Relaxed point defects in In10Sn6S21 (P1)

Each is one defect in a periodic cell, named by the atoms that it adds and removes. Nearby atoms may have rearranged, and its site needn't be the most stable one. Unless it was free, the lattice is the bulk crystal's, which may come from another functional.

In in place of one S atom (In61S125Sn36, charge -2, atomic moments summing to 0.6 μB), relaxed in r2SCAN:
222
Lattice="11.6643 -0.0138 -0.0087 0.1154 15.8142 0.0365 0.2044 2.7185 27.876" pbc="T T T"
S 2.093 9.695 0.239
S 6.084 9.722 0.175
S 2.111 13.88 0.202
S 5.91 13.877 0.19
S 9.83 13.911 0.184
S 9.849 9.826 0.573
Sn 4.214 11.716 0.737
Sn 0.303 11.646 0.798
Sn 8.108 11.842 0.932
S 3.922 6.479 1.455
S 7.923 6.736 1.657
S 11.674 6.755 1.665
In 5.911 8.141 2.28
S 1.974 3.566 2.379
S 5.912 3.566 2.368
S 9.764 3.608 2.395
In 1.988 8.192 2.419
S 0.134 16.025 2.611
S 4.03 16.023 2.62
S 7.92 16.035 2.597
In 9.777 8.229 2.651
In 3.95 4.852 3.444
In 0.067 4.907 3.471
In 7.812 4.894 3.492
S 9.821 12.851 3.643
In 1.972 1.474 3.655
In 5.86 1.482 3.657
In 9.742 1.496 3.654
S 5.935 12.86 3.69
In 4.029 9.545 3.831
S 2.084 12.7 3.783
S 11.561 9.567 4.029
S 7.949 9.607 4.088
In 11.771 14.243 4.713
In 4.022 14.285 4.72
In 7.906 14.257 4.745
S 1.935 6.322 4.787
S 5.921 6.332 4.79
S 9.756 6.39 4.802
In 9.77 11.012 5.405
S 3.946 3.276 5.479
S 7.873 3.322 5.585
S 11.65 3.313 5.553
In 5.874 11.171 5.626
S 2.076 15.802 5.669
S 5.991 15.843 5.692
S 9.859 15.818 5.668
In 2.038 11.373 5.907
In 11.714 7.924 6.013
In 7.852 7.941 6.063
In 3.986 8.016 6.299
In 1.971 4.561 6.723
S 7.883 12.453 6.696
S 11.65 12.525 6.749
In 5.898 4.591 6.754
In 9.777 4.64 6.867
S 4.037 12.605 6.855
S 9.805 9.168 7.191
S 1.918 9.263 7.213
S 6.019 9.223 7.3
S 3.912 5.982 7.877
S 7.815 6.091 7.881
S 11.744 6.108 7.878
Sn 7.697 1.09 8.445
Sn 11.605 1.186 8.494
Sn 3.806 1.237 8.588
S 1.945 3.138 8.859
S 5.844 3.066 8.857
S 9.722 3.106 8.946
S 6.018 14.756 9.141
S 9.849 14.77 9.125
S 2.064 14.768 9.168
In 7.91 12.892 9.27
In 11.768 12.926 9.325
In 4.002 12.947 9.414
Sn 7.848 8.034 9.882
Sn 11.695 8.106 9.87
S 2.047 11.303 9.915
S 5.954 11.309 9.928
S 9.843 11.291 9.879
Sn 3.608 4.886 10.312
Sn 4.004 8.659 10.343
Sn 11.263 4.185 10.831
Sn 7.372 3.987 10.855
S 9.817 6.669 11.038
S 5.834 6.841 11.075
S 2.069 6.923 11.09
S 7.757 1.312 11.165
S 11.658 1.319 11.18
S 3.913 1.313 11.252
In 5.931 15.437 11.63
In 9.864 15.436 11.624
In 2.092 15.488 11.642
S 3.992 13.545 12.03
S 7.912 13.597 12.009
S 11.775 13.579 12.027
In 2.115 11.396 12.431
In 5.997 11.362 12.433
In 9.889 11.408 12.381
S 4.04 9.738 12.742
S 0.161 9.772 12.759
S 7.962 9.754 12.771
S 9.914 3.944 13.243
S 2.191 3.986 13.315
S 6.073 4.015 13.27
Sn 4.567 6.178 13.62
Sn 8.483 6.155 13.611
Sn 0.706 6.096 13.69
S 5.973 15.746 14.178
S 2.084 15.766 14.193
S 9.855 15.756 14.183
Sn 4.418 2.383 14.406
Sn 0.638 2.382 14.616
Sn 8.406 2.291 14.663
In 4.062 14.02 14.718
In 7.925 14.012 14.67
In 11.84 14.01 14.698
S 2.095 12.272 14.809
S 5.983 12.255 14.795
S 9.868 12.262 14.785
S 2.108 7.868 15.283
S 6.064 7.874 15.288
S 9.91 7.9 15.29
Sn 0.245 9.794 15.419
Sn 7.992 9.806 15.422
Sn 4.137 9.588 16.141
S 0.198 5.009 16.236
S 4.126 4.993 16.2
S 8.031 4.996 16.203
S 2.062 1.966 16.97
S 5.949 1.956 16.963
S 9.839 1.972 16.985
In 2.164 6.327 17.324
In 6.064 6.321 17.31
In 9.925 6.353 17.342
S 7.945 14.45 17.283
S 11.822 14.448 17.28
S 4.064 14.453 17.285
S 2.116 10.918 17.934
S 6.008 10.931 17.929
S 9.91 10.903 17.928
In 4.067 3.229 18.231
In 7.913 3.218 18.241
In 0.21 3.257 18.278
S 4.074 7.974 18.398
In 2.124 15.72 18.62
In 6.009 15.738 18.608
In 9.892 15.719 18.616
S 7.948 7.701 18.872
S 11.84 7.701 18.88
In 4.051 12.414 18.926
In 7.999 12.396 18.889
In 11.843 12.392 18.906
S 2.176 4.704 19.277
S 6.045 4.703 19.278
S 9.931 4.681 19.284
In 6 9.399 19.945
S 4.092 17.027 19.922
S 7.992 17.016 19.927
S 11.873 17.017 19.91
In 2.149 9.381 19.951
In 9.902 9.399 19.952
S 2.13 13.699 20.185
S 6.009 13.686 20.192
S 9.904 13.683 20.2
S 0.222 10.757 21.041
S 4.086 10.75 21.048
S 7.96 10.755 21.033
Sn 7.832 6.044 21.097
Sn 11.759 6.057 21.111
Sn 3.975 5.751 21.808
S 2.141 7.76 21.95
S 5.934 7.762 21.92
S 9.855 7.79 21.947
S 2.148 3.421 22.435
S 6.036 3.376 22.424
S 9.935 3.383 22.446
Sn 8.27 13.092 22.55
Sn 4.406 13.172 22.528
In 0.301 17.431 22.525
In 4.19 17.425 22.539
In 8.108 17.427 22.529
Sn 0.388 12.991 22.633
S 2.243 15.736 23.014
S 6.123 15.691 23.015
S 10.018 15.696 23.019
Sn 3.418 9.247 23.816
Sn 7.3 9.241 23.757
Sn 11.189 9.197 23.772
S 10.022 11.667 23.932
S 2.24 11.674 24.04
S 6.171 11.722 23.985
S 4.073 5.851 24.45
S 7.934 5.906 24.54
S 0.233 5.929 24.556
In 2.128 4.227 24.836
In 6.036 4.218 24.814
In 9.925 4.331 24.774
S 4.209 17.862 25.248
S 0.348 17.874 25.273
S 8.074 17.853 25.254
In 6.18 15.994 25.542
In 10.087 15.98 25.544
In 2.263 15.983 25.551
S 9.944 8.614 26.047
S 0.353 14.281 26.001
S 4.26 14.291 25.959
S 2.16 8.763 26.148
S 6.08 8.753 26.122
S 8.186 14.322 26.053
Sn 4.643 11.573 26.2
Sn 0.757 11.44 26.264
Sn 8.483 11.68 26.424
Sn 7.971 7.092 26.95
Sn 11.868 7.085 26.965
S 6.048 4.283 27.349
S 9.962 4.302 27.312
Sn 4.109 7.418 27.331
S 2.177 4.301 27.362
In 0.367 18.481 27.892
In 4.223 18.46 27.88
In 8.129 18.499 27.875

In in place of one Sn atom (In61S126Sn35, charge +1), relaxed in r2SCAN:
222
Lattice="11.6643 -0.0138 -0.0087 0.1154 15.8142 0.0365 0.2044 2.7185 27.876" pbc="T T T"
In 3.987 15.75 0.035
S 9.807 13.977 0.117
S 2.02 13.925 0.195
S 5.945 13.927 0.192
S 9.866 9.72 0.393
S 2.102 9.771 0.447
S 5.975 9.807 0.471
Sn 8.003 11.653 0.815
Sn 0.243 11.685 0.854
Sn 4.126 11.748 0.892
S 0.058 6.725 1.609
S 3.956 6.664 1.553
S 7.85 6.701 1.594
S 1.993 3.612 2.372
S 5.897 3.609 2.369
S 9.774 3.602 2.373
In 1.989 8.192 2.521
In 5.924 8.19 2.515
In 9.794 8.2 2.508
S 0.018 0.26 2.587
S 3.902 0.252 2.601
S 7.78 0.254 2.573
In 0.06 4.921 3.433
In 3.949 4.901 3.449
In 7.839 4.91 3.444
In 9.731 1.511 3.637
In 1.966 1.546 3.685
In 5.834 1.544 3.687
S 2.056 12.831 3.7
S 5.927 12.823 3.697
S 9.825 12.857 3.666
S 3.954 9.426 3.762
S 7.872 9.492 3.808
S 11.71 9.507 3.819
S 9.787 6.442 4.719
S 2.015 6.458 4.676
S 5.896 6.453 4.672
In 11.784 14.348 4.69
In 4.008 14.357 4.695
In 7.899 14.351 4.688
S 3.963 3.372 5.508
S 0.081 3.468 5.568
S 7.835 3.451 5.57
In 9.84 11.329 5.609
In 2.044 11.397 5.709
In 5.955 11.397 5.712
S 2.072 15.877 5.691
S 5.982 15.869 5.688
S 9.858 15.888 5.673
In 3.96 7.991 5.924
In 7.858 8.011 5.917
In 11.736 8.008 5.912
S 7.917 12.633 6.749
S 11.753 12.629 6.748
In 2.04 4.703 6.828
In 5.878 4.705 6.832
In 9.789 4.725 6.843
S 3.999 12.653 6.78
S 2.031 9.309 6.984
S 5.905 9.301 6.974
S 9.8 9.304 6.997
S 3.956 6.173 7.75
S 7.834 6.234 7.794
S 11.756 6.23 7.788
Sn 3.796 1.199 8.534
Sn 7.673 1.172 8.494
Sn 11.565 1.173 8.5
S 5.814 3.128 8.886
S 9.704 3.141 8.891
S 1.93 3.154 8.901
S 9.861 14.796 9.121
S 2.075 14.788 9.151
S 5.98 14.785 9.151
In 4.008 12.946 9.4
In 7.905 12.943 9.376
In 11.779 12.942 9.37
S 9.847 11.302 9.847
S 2.055 11.307 9.869
S 5.964 11.299 9.866
Sn 7.901 8.104 9.993
Sn 11.769 8.086 9.955
Sn 4.014 8.433 10.28
Sn 3.392 4.259 10.824
Sn 7.294 4.12 10.861
Sn 11.177 4.123 10.863
S 9.842 6.696 11.031
S 2.063 6.789 11.116
S 5.941 6.8 11.105
S 3.872 1.343 11.2
S 7.747 1.34 11.184
S 11.639 1.322 11.19
In 9.836 15.443 11.626
In 2.08 15.463 11.634
In 5.942 15.46 11.644
S 4.006 13.564 12.008
S 7.913 13.585 11.998
S 11.762 13.573 12.01
In 2.155 11.305 12.387
In 5.988 11.292 12.385
In 9.913 11.389 12.355
S 0.169 9.726 12.725
S 4.064 9.655 12.667
S 7.987 9.727 12.722
S 2.193 3.935 13.272
S 9.941 3.881 13.276
S 6.082 4 13.286
Sn 0.757 6.146 13.578
Sn 4.655 6.235 13.572
Sn 8.512 6.079 13.665
S 2.092 15.718 14.184
S 5.969 15.708 14.199
S 9.858 15.702 14.191
Sn 8.429 2.211 14.643
Sn 0.639 2.274 14.601
Sn 4.516 2.382 14.626
In 0.199 13.965 14.699
In 4.077 13.963 14.712
In 7.924 13.965 14.7
S 2.119 12.215 14.758
S 5.996 12.195 14.755
S 9.878 12.218 14.77
S 2.133 7.823 15.245
S 6.094 7.847 15.262
S 9.939 7.867 15.295
Sn 0.275 9.747 15.396
Sn 8.026 9.781 15.393
Sn 4.159 9.567 16.135
S 0.254 4.949 16.232
S 4.164 4.916 16.169
S 8.066 4.962 16.2
S 2.073 1.918 16.969
S 5.963 1.899 16.995
S 9.852 1.903 16.978
In 2.212 6.267 17.281
In 6.087 6.288 17.273
In 9.988 6.3 17.32
S 4.057 14.393 17.317
S 7.942 14.382 17.31
S 11.85 14.404 17.273
S 9.924 10.843 17.949
S 2.124 10.883 17.963
S 6.02 10.857 17.95
In 4.063 3.179 18.246
In 7.961 3.165 18.227
In 0.244 3.236 18.264
S 4.084 7.929 18.335
In 6.007 15.65 18.647
In 9.904 15.648 18.618
In 2.121 15.674 18.636
S 0.182 7.674 18.907
S 7.942 7.655 18.879
In 8.016 12.331 18.947
In 11.827 12.351 18.894
In 4.082 12.341 18.954
S 6.074 4.663 19.233
S 9.952 4.633 19.259
S 2.256 4.704 19.296
In 2.171 9.298 19.939
S 4.089 16.988 19.935
S 7.987 16.977 19.947
S 11.881 17.004 19.926
In 6.002 9.312 19.972
In 9.923 9.329 19.969
S 2.107 13.628 20.222
S 6.019 13.61 20.229
S 9.951 13.643 20.217
Sn 7.798 5.881 20.958
S 7.964 10.674 21.049
Sn 11.794 6.015 21.119
S 0.255 10.654 21.121
S 4.097 10.668 21.078
S 5.822 7.469 21.82
S 2.248 7.583 21.891
S 9.864 7.737 21.995
In 3.937 5.602 22.178
S 9.86 3.376 22.406
S 5.737 3.697 22.381
S 2.178 3.573 22.457
Sn 0.511 13.019 22.526
In 8.195 17.293 22.532
In 11.899 17.416 22.52
In 4.15 17.506 22.52
Sn 4.425 13.074 22.625
Sn 8.152 12.849 22.684
S 2.22 15.815 23.011
S 6.109 15.842 22.997
S 10.067 15.641 23.072
Sn 11.271 9.183 23.689
Sn 3.478 9.217 23.848
Sn 7.401 8.458 23.853
S 6.129 11.66 24.015
S 10.038 11.581 24.056
S 2.311 11.669 24.064
S 11.847 5.926 24.54
S 7.87 5.929 24.637
S 3.998 5.884 24.696
In 9.913 4.297 24.765
In 2.044 4.207 24.934
In 5.962 4.19 24.892
S 7.961 17.994 25.137
S 0.322 17.948 25.212
S 4.169 17.912 25.269
In 10.07 15.899 25.576
In 2.257 16.02 25.564
In 6.177 16.015 25.561
S 9.865 8.645 26.028
S 0.391 14.286 26.035
S 4.254 14.342 26.038
S 8.12 14.284 25.998
S 6.063 8.687 26.19
S 2.157 8.774 26.169
Sn 8.564 11.37 26.291
Sn 0.79 11.499 26.331
Sn 4.682 11.677 26.259
Sn 11.838 7.107 26.963
Sn 7.961 7.116 27.173
S 9.891 4.339 27.302
S 2.118 4.317 27.447
S 6.007 4.326 27.42
Sn 4.067 7.429 27.378
In 8.071 18.508 27.873
In 11.96 18.49 27.885

In in place of one Sn atom (In61S126Sn35, charge -1), loosely relaxed in r2SCAN:
222
Lattice="11.6643 -0.0138 -0.0087 0.1154 15.8142 0.0365 0.2044 2.7185 27.876" pbc="T T T"
S 2.047 13.89 0.23
S 5.936 13.887 0.227
S 9.825 13.883 0.23
S 2.074 9.765 0.488
S 5.961 9.76 0.488
S 9.847 9.754 0.485
Sn 0.21 11.682 0.918
Sn 4.098 11.679 0.915
Sn 7.983 11.671 0.913
S 0.065 6.72 1.649
S 7.831 6.709 1.648
S 3.95 6.715 1.653
S 2.011 3.599 2.377
S 5.871 3.591 2.382
S 9.763 3.588 2.372
In 2.007 8.197 2.545
In 5.889 8.191 2.547
In 9.779 8.182 2.54
S 4.02 16.038 2.587
S 7.925 16.034 2.594
S 11.791 16.034 2.593
In 0.058 4.906 3.428
In 7.824 4.899 3.436
In 3.945 4.913 3.457
In 1.959 1.497 3.607
In 5.86 1.481 3.601
In 9.744 1.505 3.642
S 2.044 12.827 3.681
S 5.947 12.824 3.681
S 9.83 12.816 3.684
S 3.939 9.529 3.863
S 7.817 9.511 3.863
S 11.718 9.506 3.859
S 2.011 6.468 4.75
S 9.778 6.462 4.722
In 4.011 14.309 4.654
In 7.915 14.324 4.689
In 11.775 14.316 4.68
S 5.88 6.463 4.757
S 0.063 3.463 5.549
S 3.946 3.469 5.614
S 7.823 3.461 5.569
S 5.965 15.863 5.648
In 2.077 11.344 5.666
In 5.964 11.323 5.652
In 9.846 11.336 5.669
S 2.089 15.875 5.655
S 9.863 15.865 5.669
In 3.955 8.012 5.945
In 7.847 8.003 5.948
In 11.728 7.999 5.945
S 4.021 12.634 6.748
S 11.792 12.626 6.749
In 9.786 4.711 6.824
S 7.893 12.627 6.75
In 5.904 4.741 6.892
In 1.98 4.75 6.872
S 2.015 9.307 7.031
S 5.905 9.295 7.033
S 9.794 9.299 7.026
In 3.833 1.115 7.799
S 3.946 6.243 7.845
S 7.865 6.226 7.83
S 11.708 6.226 7.818
Sn 11.62 1.159 8.507
Sn 7.688 1.24 8.588
S 9.741 3.128 8.864
S 1.848 3.19 8.915
S 5.822 3.224 8.988
S 9.869 14.809 9.139
S 2.106 14.797 9.171
S 5.98 14.797 9.155
In 0.157 12.988 9.393
In 4.023 12.954 9.387
In 7.895 12.968 9.377
S 9.857 11.34 9.85
S 2.082 11.31 9.877
S 5.963 11.304 9.87
Sn 3.969 8.123 10.004
Sn 7.923 8.209 10.046
Sn 11.78 8.202 10.074
Sn 3.559 4.017 10.67
Sn 11.319 4.178 10.734
Sn 7.329 4.38 10.823
S 5.982 6.777 11.047
S 2.025 6.765 11.079
S 9.849 6.777 11.078
S 11.665 1.342 11.187
S 7.787 1.354 11.224
S 3.924 1.426 11.529
In 2.1 15.511 11.641
In 5.998 15.461 11.627
In 9.845 15.47 11.631
S 4.012 13.607 12.027
S 7.915 13.554 12.025
S 11.783 13.596 12.021
In 2.13 11.388 12.378
In 6.013 11.385 12.375
In 9.9 11.401 12.359
S 0.171 9.763 12.741
S 7.963 9.752 12.73
S 4.069 9.754 12.75
S 6.04 3.965 13.213
S 2.156 4.004 13.287
S 9.964 3.969 13.346
Sn 4.465 6.034 13.716
Sn 0.624 6.136 13.688
Sn 8.434 6.089 13.732
Sn 4.344 2.152 14.132
S 2.069 15.734 14.217
S 5.999 15.7 14.194
S 9.853 15.729 14.194
Sn 8.369 2.326 14.629
Sn 0.57 2.404 14.649
In 4.059 13.991 14.729
In 7.958 13.977 14.729
In 11.826 13.993 14.722
S 2.092 12.236 14.78
S 5.992 12.225 14.781
S 9.881 12.224 14.778
S 2.117 7.896 15.309
S 6.02 7.885 15.302
S 9.903 7.866 15.315
Sn 0.218 9.789 15.447
Sn 4.109 9.762 15.436
Sn 7.983 9.752 15.435
S 0.229 5.015 16.249
S 7.994 5.002 16.239
S 4.112 5.055 16.247
S 2.035 1.925 16.99
S 5.977 1.888 16.999
S 9.826 1.924 16.991
S 4.042 14.407 17.316
S 7.943 14.394 17.319
S 11.825 14.394 17.318
In 9.926 6.336 17.398
In 2.152 6.366 17.393
In 6.042 6.375 17.389
S 2.132 10.864 17.943
S 6.03 10.859 17.944
S 9.916 10.854 17.937
In 4.066 3.162 18.168
In 7.899 3.145 18.269
In 0.171 3.194 18.284
In 6.003 15.71 18.648
In 9.888 15.672 18.644
In 2.113 15.689 18.655
S 11.821 7.648 18.871
S 4.046 7.672 18.893
S 7.944 7.654 18.874
In 4.089 12.327 18.915
In 7.978 12.318 18.923
In 11.865 12.31 18.921
S 2.175 4.63 19.282
S 6.021 4.64 19.283
S 9.913 4.613 19.291
S 4.077 16.995 19.937
S 11.86 16.963 19.943
In 2.15 9.417 20.004
In 6.021 9.411 20.003
In 9.912 9.41 19.996
S 7.997 16.958 19.97
S 2.122 13.642 20.223
S 6.008 13.649 20.209
S 9.902 13.631 20.222
Sn 3.955 6.029 21.142
Sn 7.837 6.027 21.134
Sn 11.737 6.024 21.13
S 0.217 10.747 21.088
S 7.985 10.745 21.083
S 4.105 10.759 21.084
S 9.859 7.756 21.941
S 2.076 7.77 21.952
S 5.971 7.768 21.954
S 2.144 3.34 22.454
S 6.036 3.333 22.451
S 9.926 3.328 22.455
In 4.199 17.41 22.539
Sn 0.692 13.195 22.577
Sn 4.585 13.2 22.566
Sn 8.472 13.189 22.572
In 0.314 17.41 22.557
In 8.094 17.401 22.558
S 2.221 15.641 23.055
S 6.107 15.638 23.053
S 10.001 15.629 23.059
Sn 3.418 9.216 23.807
Sn 7.312 9.215 23.805
Sn 11.195 9.204 23.801
S 2.293 11.696 24.114
S 6.18 11.693 24.106
S 10.07 11.689 24.108
S 4.081 5.884 24.543
S 7.969 5.88 24.538
S 11.861 5.877 24.537
In 2.145 4.264 24.793
In 6.031 4.264 24.787
In 9.922 4.264 24.787
S 0.302 17.788 25.26
S 4.185 17.784 25.253
S 8.075 17.775 25.254
In 2.263 15.95 25.594
In 6.15 15.945 25.592
In 10.04 15.94 25.596
S 2.173 8.64 26.084
S 6.058 8.635 26.08
S 9.949 8.628 26.081
S 8.131 14.246 26.085
S 0.356 14.256 26.091
S 4.243 14.252 26.087
Sn 0.715 11.58 26.287
Sn 4.603 11.577 26.283
Sn 8.487 11.572 26.282
Sn 4.093 7.069 26.965
Sn 7.979 7.064 26.96
Sn 11.871 7.058 26.959
S 2.154 4.266 27.33
S 6.043 4.261 27.324
S 9.931 4.259 27.321
In 0.325 18.428 27.848
In 4.213 18.421 27.836
In 8.102 18.418 27.842
